Relaxed structures from a DFT study of interstitial H in amorphous InGaZnO4 (cooled at 3 K/ps)

They can include metastable forms and reference structures, such as a clean host or a free molecule. Learned potentials proposed many of the starting structures, and made any amorphous part.

A periodic cell (24 Ga, 1 H, 24 In, 96 O and 24 Zn atoms, charge -1), relaxed in r2SCAN:
169
Lattice="12.854 0 0 0 12.854 0 0 0 12.854" pbc="T T T"
O 0.28 7.825 0.102
In 6.2 11.687 0.534
O 12.463 2.285 0.617
O 5.188 2.679 0.595
O 10.082 0.019 0.72
In 11.775 11.635 0.718
Zn 1.391 6.168 0.825
O 1.698 12.766 0.814
Ga 11.978 4.055 0.88
Ga 1.817 8.854 1.016
O 10.62 9.946 0.972
In 3.652 0.945 1.119
O 10.38 7.157 1.123
O 7.983 10.723 1.077
Ga 11.764 8.514 1.22
In 5.572 5.973 1.264
O 7.481 6.804 1.257
O 0.382 10.069 1.305
Zn 9.845 1.813 1.382
O 2.472 2.696 1.401
O 7.909 2.635 1.549
Zn 8.608 4.516 1.697
O 3.516 5.262 1.716
In 7.145 8.807 1.765
O 2.959 10.177 1.76
O 5.456 0.262 1.949
O 10.468 3.681 1.872
O 0.231 5.085 1.881
O 4.992 7.864 2.047
In 0.807 1.586 2.174
O 1.836 7.452 2.302
O 5.863 10.415 2.491
O 12.493 12.589 2.488
In 6.027 2.584 2.586
Zn 9.117 10.838 2.643
In 1.44 11.373 2.64
Ga 4.334 9.485 2.705
O 6.161 4.725 2.815
Zn 3.503 6.819 3.032
Zn 2.961 3.944 3.104
O 11.914 8.2 3.124
O 8.738 8.873 3.147
O 2.341 0.354 3.163
In 10.06 6.995 3.259
O 10.26 1.269 3.371
O 8.741 5.386 3.467
O 4.186 2.523 3.631
Zn 6.134 12.093 3.565
In 0.396 6.277 3.668
O 0.002 2.559 3.825
In 11.021 3.575 3.936
O 8.004 12.103 3.912
Ga 11.356 12.731 3.912
Ga 7.037 5.658 4.147
O 10.539 11.004 4.063
O 11.408 5.58 4.256
Ga 3.541 0.994 4.371
O 3.741 9.18 4.392
O 0.539 10.385 4.374
O 6.777 2.01 4.453
Ga 11.62 9.45 4.542
O 1.816 4.649 4.583
O 6.786 7.449 4.624
In 8.64 1.321 4.65
O 4.053 6.24 4.726
O 4.577 12.354 4.685
Zn 8.329 8.522 5.034
Zn 1.922 9.104 5.093
O 1.263 7.333 5.246
O 10.257 7.975 5.253
Zn 1.137 2.854 5.359
O 12.179 0.186 5.515
Zn 8.92 11.382 5.478
O 9.936 2.921 5.581
In 4.973 7.945 5.653
O 2.499 1.482 5.806
O 6.724 4.879 5.78
Ga 2.527 6.04 5.831
Zn 6.313 2.993 6.008
Ga 4.108 11.264 6.075
O 9.272 0.211 6.29
O 11.78 9.895 6.405
O 5.366 9.974 6.395
O 2.373 10.624 6.395
In 0.368 11.462 6.351
Zn 11.139 1.451 6.532
O 8.588 9.799 6.542
Zn 10.536 6.728 6.69
O 0.089 2.719 7.067
O 3.499 7.261 7.091
O 4.854 2.749 7.216
Ga 3.544 1.507 7.313
Ga 6.936 5.822 7.322
O 11.292 5.154 7.415
O 1.592 5.386 7.375
O 4.162 12.588 7.441
O 6.308 7.616 7.464
Ga 10.291 9.666 7.498
O 7.633 2.665 7.608
In 9.543 3.854 7.584
O 8.731 5.849 7.645
Ga 0.054 4.461 7.735
In 6.82 9.803 7.814
Zn 8.481 0.843 7.944
O 10.338 2 8.161
O 10.287 8.01 8.308
O 7 11.947 8.274
O 0.011 12.514 8.347
Zn 1.791 6.939 8.564
O 10.185 11.124 8.563
O 2.55 2.125 8.721
O 5.86 5.125 8.672
H 0.867 12.118 8.683
In 4.71 6.983 8.796
In 2.456 10.631 8.768
Ga 5.316 12.297 8.921
In 0.446 1.745 8.997
In 6.015 2.927 8.968
Zn 8.808 7.034 9.299
O 2.206 8.636 9.318
Zn 2.704 4.06 9.399
O 0.575 3.964 9.545
O 4.497 10.744 9.521
Zn 8.511 11.453 9.603
O 5.062 1.094 9.661
O 3.154 5.914 9.705
O 7.624 9.623 9.691
O 9.775 3.904 9.82
O 8.74 0.637 9.892
Zn 11.344 7.814 9.991
Ga 9.985 2.058 10.081
O 0.216 6.807 10.056
In 11.57 11.548 10.07
O 11.687 1.298 10.313
O 7.214 6.936 10.337
O 12.083 9.535 10.448
O 4.899 8.19 10.532
Ga 3.442 1.419 10.587
O 1.578 0.957 10.805
O 6.8 3.461 10.775
O 3.62 3.2 10.91
Ga 0.385 5.207 10.946
Zn 6.441 5.306 10.851
O 9.986 6.749 10.957
Ga 6.732 8.653 11.01
In 1.025 8.715 11.058
Ga 4.064 9.776 11.223
Ga 10.03 4.888 11.292
O 2.338 10.595 11.265
O 9.714 11.436 11.259
Zn 3.492 6.687 11.492
O 12.722 12.084 11.79
Zn 12.694 1.299 11.915
Ga 1.904 12.263 11.91
O 3.773 0.165 11.997
Ga 9.069 0.204 11.971
O 9.371 2.087 11.986
O 11.775 4.665 11.98
O 1.868 5.259 12.07
O 4.97 5.568 12.181
O 5.636 10.046 12.182
O 7.234 0.25 12.29
O 2.84 8.33 12.324
O 8.092 8.559 12.336
In 7.122 2.346 12.432
Zn 9.205 10.1 12.52
O 8.763 5.057 12.622
In 3.53 3.948 12.824
Ga 8.933 6.942 12.789

A periodic cell (24 Ga, 1 H, 24 In, 96 O and 24 Zn atoms, charge -1), relaxed in HSE06:
169
Lattice="12.854 0 0 0 12.854 0 0 0 12.854" pbc="T T T"
In 3.526 3.963 0.023
O 0.247 7.868 0.11
In 6.189 11.674 0.474
O 5.197 2.679 0.61
O 10.085 0.038 0.681
O 12.497 2.296 0.677
In 11.776 11.675 0.744
Zn 1.298 6.213 0.792
O 1.665 12.768 0.801
Ga 11.966 4.043 0.887
Ga 1.79 8.867 1.006
O 10.614 9.994 0.991
In 3.653 0.937 1.121
O 10.359 7.206 1.134
O 7.948 10.714 1.079
Ga 11.743 8.554 1.237
In 5.59 5.969 1.273
O 7.48 6.821 1.278
O 0.368 10.096 1.314
Zn 9.824 1.792 1.412
O 2.5 2.678 1.432
O 7.91 2.613 1.543
Zn 8.613 4.495 1.709
O 3.578 5.245 1.759
In 7.146 8.804 1.795
O 2.93 10.178 1.761
O 5.459 0.232 1.897
O 10.471 3.656 1.896
O 0.212 5.091 1.874
O 4.998 7.868 1.969
In 0.832 1.596 2.21
O 1.836 7.446 2.266
O 5.85 10.404 2.457
O 12.511 12.598 2.522
In 6.052 2.575 2.584
Ga 4.334 9.472 2.642
Zn 9.119 10.839 2.644
In 1.432 11.378 2.648
O 6.228 4.706 2.786
Zn 3.51 6.856 3.032
O 2.382 0.341 3.139
O 11.912 8.217 3.131
O 8.741 8.886 3.148
Zn 3.046 3.959 3.159
In 10.087 6.99 3.267
O 10.286 1.229 3.404
O 8.773 5.394 3.466
Zn 6.164 12.084 3.508
O 4.239 2.503 3.644
In 0.422 6.241 3.661
O 0.002 2.526 3.865
In 11.041 3.563 3.946
O 8.023 12.094 3.912
Ga 11.407 12.723 3.976
Ga 7.069 5.639 4.135
O 10.567 11.005 4.073
O 11.437 5.563 4.23
O 3.765 9.018 4.291
Ga 3.567 0.98 4.364
O 6.843 2.017 4.435
O 0.57 10.389 4.402
Ga 11.644 9.462 4.537
O 1.827 4.634 4.584
O 6.789 7.422 4.596
In 8.68 1.305 4.678
O 4.065 6.193 4.715
O 4.628 12.362 4.666
Zn 8.331 8.496 5.019
Zn 1.97 9.085 5.039
O 1.294 7.318 5.199
O 10.24 7.931 5.25
Zn 1.154 2.855 5.379
Zn 8.953 11.375 5.469
O 12.222 0.117 5.596
O 9.98 2.906 5.594
In 4.992 7.906 5.631
O 2.538 1.503 5.789
O 6.748 4.857 5.76
Ga 2.543 6.038 5.817
Zn 6.34 2.971 5.996
Ga 4.208 11.271 6.059
O 9.294 0.194 6.304
O 5.451 9.957 6.31
O 2.54 10.526 6.321
O 11.769 9.85 6.397
In 0.41 11.377 6.439
O 8.597 9.783 6.518
Zn 11.22 1.458 6.579
Zn 10.513 6.707 6.707
O 0.121 2.731 7.098
O 3.539 7.247 7.082
O 4.897 2.709 7.216
Ga 3.542 1.525 7.316
O 1.583 5.429 7.343
Ga 6.942 5.791 7.302
O 11.303 5.141 7.422
O 6.324 7.587 7.436
O 4.159 12.602 7.407
Ga 10.281 9.618 7.48
O 7.665 2.649 7.614
In 9.563 3.854 7.592
O 8.727 5.827 7.644
Ga 0.078 4.481 7.736
In 6.849 9.78 7.769
Zn 8.597 0.872 7.969
O 10.367 2.026 8.19
O 10.271 7.98 8.314
O 6.954 11.898 8.324
O 5.862 5.092 8.642
Zn 1.813 6.944 8.556
In 2.332 10.604 8.562
O 10.142 11.036 8.58
O 12.618 12.656 8.649
O 2.564 2.144 8.73
H 0.617 12.189 8.7
In 4.75 6.956 8.78
Ga 5.267 12.289 8.903
In 6.05 2.899 8.951
In 0.464 1.82 9.071
Zn 8.764 7.014 9.312
O 2.111 8.682 9.256
O 4.301 10.796 9.431
O 0.646 4.048 9.533
Zn 2.729 4.075 9.463
Zn 8.476 11.414 9.602
O 5.044 1.083 9.659
O 3.178 5.942 9.704
O 7.581 9.574 9.655
O 9.672 3.961 9.83
O 8.877 0.615 9.9
Zn 11.326 7.772 9.989
Ga 10.01 2.14 10.123
O 0.217 6.819 10.085
In 11.495 11.43 10.112
O 7.136 6.923 10.317
O 11.786 1.841 10.45
O 4.848 8.226 10.473
O 12.046 9.486 10.498
Ga 3.456 1.414 10.622
O 1.61 0.928 10.801
O 6.728 3.428 10.788
Zn 6.413 5.277 10.861
O 3.569 3.187 10.984
Ga 0.387 5.218 10.963
O 9.942 6.76 10.965
In 1.009 8.716 11.039
Ga 6.679 8.652 10.992
Ga 3.995 9.828 11.109
O 2.253 10.626 11.185
Ga 10.02 4.909 11.308
O 9.652 11.398 11.263
Zn 3.503 6.718 11.499
O 12.628 12.142 11.777
Ga 9.066 0.214 11.935
Ga 1.889 12.264 11.908
O 3.774 0.146 12.022
Zn 12.724 1.312 11.963
O 9.314 2.105 11.987
O 11.766 4.705 12.001
O 1.872 5.285 12.086
O 5.576 10.11 12.064
O 7.229 0.238 12.248
O 4.958 5.583 12.201
O 2.787 8.369 12.283
O 8.039 8.552 12.319
In 7.108 2.323 12.438
O 8.766 5.077 12.648
Zn 9.179 10.08 12.551
Ga 8.911 6.957 12.811

A periodic cell (24 Ga, 1 H, 24 In, 96 O and 24 Zn atoms, charge -1), relaxed in r2SCAN:
169
Lattice="12.854 0 0 0 12.854 0 0 0 12.854" pbc="T T T"
In 3.43 4.029 0.024
O 0.305 7.814 0.184
O 12.743 2.505 0.456
In 6.181 11.691 0.489
O 10.666 9.697 0.585
O 2.018 12.804 0.715
O 5.093 2.931 0.809
Ga 11.957 4.129 0.837
O 9.966 12.764 0.818
Zn 1.459 6.182 0.927
In 11.614 11.486 0.938
Ga 11.635 8.285 1.137
Ga 1.77 8.908 1.082
O 7.973 10.682 1.051
O 10.309 6.948 1.158
In 3.738 1.078 1.276
O 7.821 2.619 1.257
O 7.46 6.754 1.341
O 0.441 10.217 1.307
Zn 9.623 1.749 1.373
In 5.524 5.971 1.359
O 2.523 2.822 1.548
Zn 8.595 4.453 1.516
O 10.441 3.614 1.74
O 3.443 5.361 1.793
In 7.157 8.796 1.825
O 2.996 10.17 1.796
O 0.201 5.127 1.89
O 5.624 0.379 1.969
O 4.979 7.893 2.13
In 0.827 1.82 2.174
O 1.819 7.534 2.393
O 12.633 12.847 2.354
O 5.861 10.468 2.461
In 1.561 11.558 2.511
In 6.162 2.636 2.646
Zn 9 10.903 2.708
Ga 4.36 9.527 2.767
O 6.076 4.753 2.922
O 2.444 0.506 3.105
Zn 3.478 6.873 3.101
O 11.858 8.209 3.069
Zn 3.131 3.99 3.222
O 8.785 8.914 3.153
O 10.135 1.349 3.308
O 8.786 5.204 3.345
O 10.879 11.131 3.274
In 10.042 6.924 3.355
Zn 6.12 12.162 3.512
Ga 11.404 0.069 3.72
O 4.316 2.531 3.725
In 0.405 6.25 3.709
O 12.743 2.519 3.914
In 10.858 3.582 3.854
O 7.97 11.997 3.999
Ga 7.151 5.643 4.114
Ga 11.844 9.755 4.126
O 11.438 5.519 4.22
O 0.76 10.498 4.259
Ga 3.588 1.02 4.427
O 7.023 2.093 4.41
O 6.772 7.447 4.473
O 3.856 9.35 4.534
O 1.842 4.676 4.62
O 4.561 12.318 4.706
In 8.752 1.142 4.83
O 4.016 6.277 4.803
Zn 8.288 8.549 5.026
Zn 1.939 9.143 4.994
O 1.282 7.388 5.243
O 9.855 7.521 5.341
Zn 1.161 2.917 5.354
O 11.653 0.14 5.519
O 9.952 2.902 5.609
In 5.077 7.903 5.63
O 2.509 1.52 5.809
O 6.9 4.895 5.76
Zn 7.63 11.35 5.815
Ga 2.498 6.109 5.903
Zn 6.483 2.991 5.979
O 11.579 9.948 5.971
Ga 4.273 11.119 6.073
O 5.849 10.157 6.225
In 0.164 11.602 6.378
O 8.205 0.14 6.5
Zn 11.395 1.772 6.492
O 8.524 9.765 6.561
Zn 10.454 6.671 6.872
O 2.886 10.025 6.855
O 5.045 2.518 7.124
O 0.197 2.679 7.125
H 3.163 9.074 7.091
O 3.544 7.445 7.158
Ga 3.599 1.471 7.295
Ga 10.283 9.724 7.284
O 1.579 5.473 7.421
Ga 7.006 5.738 7.355
O 6.312 7.544 7.422
O 11.357 5.099 7.478
O 4.065 12.466 7.451
In 9.589 3.908 7.649
O 7.685 2.908 7.69
Ga 0.125 4.406 7.857
O 8.723 5.882 7.92
In 6.911 9.545 7.948
Zn 8.469 1.088 8.047
O 10.316 1.947 8.07
O 10.337 8.128 8.242
O 10.295 11.159 8.436
O 5.726 5.034 8.477
O 2.636 2.253 8.628
Zn 1.751 7.006 8.646
O 6.879 11.561 8.614
O 0.503 12.053 8.692
In 2.208 10.807 8.85
In 4.78 6.867 8.863
In 0.778 1.41 9.018
In 5.995 2.972 8.951
Ga 5.231 12.218 8.954
O 1.923 8.795 9.267
Zn 8.639 7.283 9.418
Zn 2.715 4.043 9.522
Zn 8.638 11.55 9.464
O 5.12 1.07 9.599
O 0.642 3.967 9.635
O 3.122 5.948 9.748
O 7.803 9.195 9.745
O 4.149 10.923 9.677
O 9.894 3.841 9.836
O 8.781 0.723 9.913
Zn 11.291 7.884 9.922
Ga 10.202 2 9.983
In 11.647 11.535 10.038
O 11.897 1.141 10.106
O 0.164 6.834 10.095
O 6.918 6.797 10.354
O 4.771 8.286 10.45
O 12.019 9.552 10.539
O 2.038 0.597 10.656
Ga 3.72 1.318 10.81
O 6.712 3.321 10.848
O 9.896 6.841 10.94
O 3.597 3.134 11.022
Ga 0.375 5.233 10.975
Ga 6.587 8.567 11.067
In 0.933 8.696 11.121
Ga 10.009 4.981 11.204
Zn 6.645 5.161 11.234
O 9.691 11.419 11.159
Ga 3.907 9.812 11.261
O 2.118 10.621 11.27
Zn 3.51 6.745 11.523
Ga 9.156 0.19 11.941
O 10.058 1.855 11.926
Ga 1.533 12.228 11.941
O 11.71 4.82 11.982
O 12.514 12.225 11.989
Zn 11.987 1.328 12.073
O 1.858 5.338 12.106
O 5.551 10.065 12.129
O 7.359 0.174 12.26
O 4.62 0.566 12.266
O 4.939 5.601 12.265
O 2.808 8.399 12.337
In 6.486 2.014 12.403
O 8.599 5.091 12.44
O 7.941 8.505 12.392
Zn 9.105 10.071 12.402
Ga 8.853 6.937 12.828

A periodic cell (24 Ga, 1 H, 24 In, 96 O and 24 Zn atoms, charge -1), relaxed in HSE06:
169
Lattice="12.854 0 0 0 12.854 0 0 0 12.854" pbc="T T T"
In 3.43 4.025 0.041
O 0.286 7.828 0.182
O 12.728 2.488 0.489
In 6.184 11.688 0.46
O 10.667 9.726 0.606
O 2.039 12.767 0.716
O 5.096 2.925 0.815
Ga 11.953 4.112 0.85
O 9.978 12.764 0.81
Zn 1.421 6.192 0.908
In 11.626 11.5 0.939
Ga 11.624 8.305 1.141
Ga 1.759 8.901 1.078
O 7.959 10.687 1.05
O 10.286 6.983 1.157
In 3.736 1.063 1.26
O 7.815 2.605 1.275
O 7.421 6.8 1.31
O 0.438 10.219 1.299
Zn 9.62 1.732 1.399
In 5.513 5.975 1.37
O 2.524 2.79 1.532
Zn 8.607 4.433 1.521
O 10.447 3.597 1.77
O 3.449 5.333 1.806
In 7.162 8.809 1.825
O 2.976 10.14 1.823
O 5.605 0.348 1.939
O 0.19 5.126 1.885
O 4.952 7.866 2.129
In 0.836 1.798 2.178
O 1.803 7.513 2.377
O 5.845 10.437 2.428
O 12.637 12.835 2.362
In 1.56 11.544 2.499
In 6.153 2.642 2.647
Zn 8.996 10.91 2.716
Ga 4.355 9.496 2.76
O 6.095 4.753 2.908
O 2.43 0.49 3.103
Zn 3.459 6.858 3.101
O 11.841 8.217 3.067
Zn 3.134 3.973 3.228
O 8.767 8.928 3.157
O 10.146 1.317 3.33
O 8.775 5.24 3.319
O 10.878 11.134 3.289
In 10.054 6.92 3.35
Zn 6.1 12.127 3.477
Ga 11.421 0.051 3.743
O 4.315 2.501 3.709
In 0.412 6.227 3.704
O 12.764 2.519 3.901
In 10.895 3.564 3.867
O 7.946 12.014 3.989
Ga 7.155 5.651 4.107
Ga 11.851 9.759 4.123
O 11.445 5.508 4.19
O 0.77 10.472 4.232
Ga 3.58 0.996 4.415
O 7.018 2.121 4.413
O 6.761 7.444 4.476
O 3.873 9.272 4.517
O 1.831 4.661 4.619
O 4.542 12.289 4.678
In 8.733 1.161 4.812
O 3.999 6.24 4.805
Zn 8.29 8.538 5.025
Zn 1.957 9.136 4.99
O 1.289 7.373 5.218
O 9.828 7.472 5.328
Zn 1.161 2.898 5.368
O 11.75 0.136 5.521
O 9.966 2.891 5.598
In 5.066 7.853 5.617
O 2.542 1.532 5.806
O 6.898 4.918 5.758
Zn 7.661 11.362 5.809
Ga 2.484 6.095 5.9
Zn 6.468 3.022 5.982
O 11.578 9.945 5.958
Ga 4.32 11.146 6.094
O 5.892 10.196 6.207
In 0.231 11.569 6.384
O 8.28 0.14 6.488
Zn 11.398 1.748 6.502
O 8.546 9.768 6.555
O 2.976 10.007 6.846
Zn 10.453 6.68 6.883
O 5.039 2.563 7.147
O 0.2 2.673 7.136
H 3.245 9.061 7.076
O 3.554 7.43 7.152
Ga 3.61 1.495 7.302
Ga 10.302 9.733 7.284
O 1.56 5.478 7.414
Ga 7.008 5.752 7.354
O 6.304 7.553 7.412
O 4.124 12.507 7.422
O 11.355 5.089 7.47
O 7.689 2.926 7.689
In 9.595 3.918 7.661
Ga 0.121 4.395 7.859
O 8.719 5.885 7.924
In 6.927 9.551 7.919
Zn 8.492 1.117 8.028
O 10.322 1.978 8.075
O 10.37 8.136 8.231
O 5.742 5.05 8.486
O 10.307 11.146 8.457
O 2.623 2.24 8.636
O 6.862 11.545 8.64
Zn 1.742 7.001 8.656
In 2.156 10.788 8.767
In 4.778 6.871 8.854
O 0.499 12.077 8.861
In 6.013 2.986 8.955
Ga 5.22 12.225 8.958
In 0.79 1.392 9.068
O 1.886 8.807 9.252
Zn 8.621 7.268 9.435
Zn 2.7 4.046 9.544
Zn 8.644 11.578 9.452
O 5.111 1.084 9.586
O 0.644 3.996 9.638
O 4.078 10.963 9.642
O 3.129 5.96 9.742
O 7.786 9.162 9.707
O 8.789 0.734 9.897
O 9.871 3.852 9.851
Zn 11.291 7.876 9.924
Ga 10.2 2.018 9.99
O 11.904 1.223 10.124
O 0.168 6.841 10.117
In 11.643 11.503 10.069
O 6.897 6.793 10.377
O 4.766 8.308 10.419
O 12.006 9.536 10.576
O 2.035 0.666 10.728
Ga 3.729 1.346 10.812
O 6.69 3.316 10.861
O 9.889 6.833 10.936
O 3.605 3.158 11.032
Ga 0.368 5.24 10.987
Ga 6.579 8.576 11.048
In 0.933 8.712 11.12
Ga 10.005 4.983 11.222
Zn 6.611 5.158 11.249
Ga 3.889 9.834 11.213
O 9.684 11.432 11.158
O 2.112 10.616 11.286
Zn 3.505 6.744 11.523
Ga 9.157 0.198 11.942
O 10.043 1.857 11.929
Ga 1.534 12.228 11.932
O 11.707 4.807 11.994
O 12.512 12.235 11.992
Zn 11.977 1.337 12.078
O 1.856 5.327 12.11
O 5.534 10.099 12.08
O 7.364 0.186 12.265
O 4.632 0.591 12.255
O 4.923 5.603 12.289
O 2.786 8.392 12.323
In 6.481 2.012 12.415
O 7.944 8.523 12.36
Zn 9.112 10.082 12.414
O 8.604 5.102 12.462
Ga 8.832 6.951 12.828

A periodic cell (24 Ga, 24 In, 96 O and 24 Zn atoms), relaxed in r2SCAN:
168
Lattice="12.854 0 0 0 12.854 0 0 0 12.854" pbc="T T T"
O 0.266 7.842 0.123
O 12.701 2.466 0.414
In 6.138 11.725 0.477
O 10.619 9.76 0.677
O 1.96 12.811 0.669
O 5.073 2.893 0.765
Ga 11.937 4.105 0.796
O 9.958 12.769 0.794
Zn 1.382 6.182 0.874
In 11.634 11.523 0.86
Ga 1.742 8.894 1.03
O 7.921 10.701 1.046
O 10.289 7.005 1.139
Ga 11.631 8.334 1.126
In 3.717 1.053 1.233
O 7.826 2.611 1.283
In 5.49 5.999 1.315
O 7.404 6.824 1.281
O 0.401 10.196 1.301
Zn 9.644 1.74 1.381
O 2.505 2.796 1.512
Zn 8.578 4.466 1.527
O 10.425 3.615 1.735
O 3.425 5.351 1.746
O 2.961 10.162 1.75
In 7.098 8.832 1.82
O 0.156 5.114 1.87
O 5.591 0.376 1.984
In 0.819 1.757 2.104
O 4.928 7.91 2.117
O 1.767 7.515 2.34
O 12.607 12.784 2.342
O 5.811 10.479 2.488
In 1.533 11.516 2.505
In 6.109 2.629 2.617
Zn 8.992 10.927 2.663
Ga 4.302 9.536 2.776
O 6.067 4.75 2.854
O 2.441 0.457 3.068
Zn 3.431 6.875 3.055
O 11.84 8.23 3.069
Zn 3.068 3.986 3.173
O 8.723 8.936 3.16
O 10.232 1.33 3.31
O 8.724 5.303 3.322
In 10.014 6.974 3.335
O 10.781 11.135 3.474
Zn 6.099 12.152 3.558
O 4.271 2.552 3.721
In 0.388 6.256 3.689
Ga 11.449 0.025 3.776
O 12.799 2.531 3.836
In 10.965 3.595 3.824
O 7.969 12.08 3.972
Ga 7.066 5.68 4.08
O 11.403 5.561 4.215
Ga 11.781 9.722 4.179
O 0.674 10.52 4.298
Ga 3.569 1.018 4.392
O 6.896 2.018 4.415
O 6.679 7.46 4.527
O 3.726 9.408 4.521
O 1.814 4.648 4.6
In 8.732 1.319 4.722
O 3.978 6.3 4.745
O 4.556 12.347 4.748
Zn 8.228 8.488 5.021
Zn 1.874 9.116 5.111
Zn 1.142 2.874 5.341
O 1.254 7.347 5.251
O 9.944 7.683 5.336
O 12.104 0.18 5.482
O 10.005 2.931 5.557
O 6.86 4.873 5.711
In 4.934 7.931 5.699
Zn 8.367 11.432 5.713
O 2.462 1.445 5.786
Zn 6.38 3.013 5.942
Ga 2.488 6.038 5.885
Ga 4.006 11.137 6.022
O 11.634 9.93 6.07
O 9.121 0.15 6.346
In 0.267 11.459 6.337
Zn 11.336 1.648 6.471
O 8.48 9.758 6.543
O 5.307 9.935 6.499
O 2.256 10.586 6.557
Zn 10.457 6.629 6.787
O 5 2.521 7.122
O 0.164 2.637 7.099
O 3.518 7.204 7.173
Ga 3.556 1.475 7.27
Ga 6.985 5.764 7.282
Ga 10.265 9.639 7.313
O 1.547 5.401 7.404
O 6.322 7.543 7.432
O 11.328 5.081 7.456
O 3.962 12.475 7.491
O 7.693 2.726 7.579
In 9.561 3.873 7.606
Ga 0.087 4.373 7.831
O 8.722 5.838 7.797
In 6.776 9.657 7.875
Zn 8.539 0.942 7.953
O 10.367 1.986 8.068
O 10.264 8.059 8.261
O 6.957 11.785 8.306
O 10.258 11.094 8.429
O 0.567 12.028 8.393
O 5.818 4.997 8.49
Zn 1.848 7.019 8.53
O 2.606 2.272 8.593
In 2.348 10.824 8.768
In 0.754 1.435 8.944
In 6.063 2.924 8.912
In 4.818 6.819 8.863
Ga 5.279 12.254 8.853
O 1.928 8.832 9.149
Zn 8.656 7.231 9.331
Zn 2.689 4.041 9.497
Zn 8.575 11.425 9.491
O 5.146 1.069 9.592
O 0.591 3.925 9.62
O 4.299 10.87 9.597
O 3.13 5.929 9.738
O 7.68 9.43 9.691
O 9.809 3.822 9.822
O 8.79 0.662 9.855
Ga 10.174 1.978 9.94
Zn 11.3 7.857 9.924
O 11.891 1.01 10.015
In 11.624 11.544 9.97
O 0.183 6.84 10.053
O 6.975 6.855 10.287
O 2.053 0.506 10.515
O 4.78 8.252 10.458
O 12.044 9.567 10.456
Ga 3.717 1.285 10.771
O 6.714 3.341 10.824
Ga 0.359 5.233 10.93
O 9.889 6.826 10.899
O 3.52 3.085 11.016
Ga 6.602 8.618 11.022
In 0.964 8.693 11.019
Ga 9.983 4.968 11.184
Zn 6.652 5.199 11.168
Ga 3.943 9.807 11.219
O 2.176 10.632 11.156
O 9.705 11.406 11.158
Zn 3.498 6.738 11.503
Ga 9.148 0.184 11.899
O 10.086 1.827 11.861
O 11.693 4.808 11.947
Ga 1.567 12.211 11.878
O 12.544 12.189 11.907
Zn 12.007 1.3 11.987
O 1.831 5.33 12.078
O 5.548 10.071 12.133
O 7.355 0.193 12.246
O 4.583 0.498 12.238
O 4.944 5.589 12.216
O 2.777 8.405 12.285
O 7.973 8.534 12.312
In 6.511 2.042 12.383
O 8.585 5.108 12.443
Zn 9.093 10.097 12.424
In 3.412 4.022 12.847
Ga 8.837 6.962 12.804
